Relaxed crystal structures

Dy2Pd4Ga3 (Cmce), relaxed in r2SCAN:
{"group": "Cmce", "cell": {"a": 5.54, "b": 15.142, "c": 7.595}, "sites": [["Dy", "8f", 0, 0.1093, 0.4173], ["Pd", "8e", 0.25, 0.4385, 0.25], ["Pd", "8f", 0, 0.1816, 0.0185], ["Ga", "4a", 0, 0, 0], ["Ga", "8e", 0.25, 0.2681, 0.25]]}

Pd4Cu3Ga2 (P-3m1), relaxed in r2SCAN:
{"group": "P-3m1", "cell": {"a": 4.207, "c": 7.92}, "sites": [["Pd", "2c", 0, 0, 0.3246], ["Pd", "2d", "1/3", "2/3", 0.1112], ["Cu", "1a", 0, 0, 0], ["Cu", "2d", "1/3", "2/3", 0.4631], ["Ga", "2d", "1/3", "2/3", 0.7774]]}

Pd4Cu3Ga2 (I4/mmm), relaxed in r2SCAN:
{"group": "I4/mmm", "cell": {"a": 3.032, "c": 26.404}, "sites": [["Cu", "2a", 0, 0, 0], ["Pd", "4e", 0, 0, 0.4431], ["Ga", "4e", 0, 0, 0.1129], ["Pd", "4e", 0, 0, 0.3323], ["Cu", "4e", 0, 0, 0.2273]]}

LaPd2Ga (Pna21), relaxed in r2SCAN:
{"group": "Pna2_1", "cell": {"a": 7.602, "b": 5.92, "c": 7.065}, "sites": [["La", "4a", 0.0271, 0.1523, 0], ["Pd", "4a", 0.17, 0.6214, 0.1704], ["Pd", "4a", 0.1726, 0.5571, 0.7808], ["Ga", "4a", 0.1276, 0.3487, 0.4522]]}
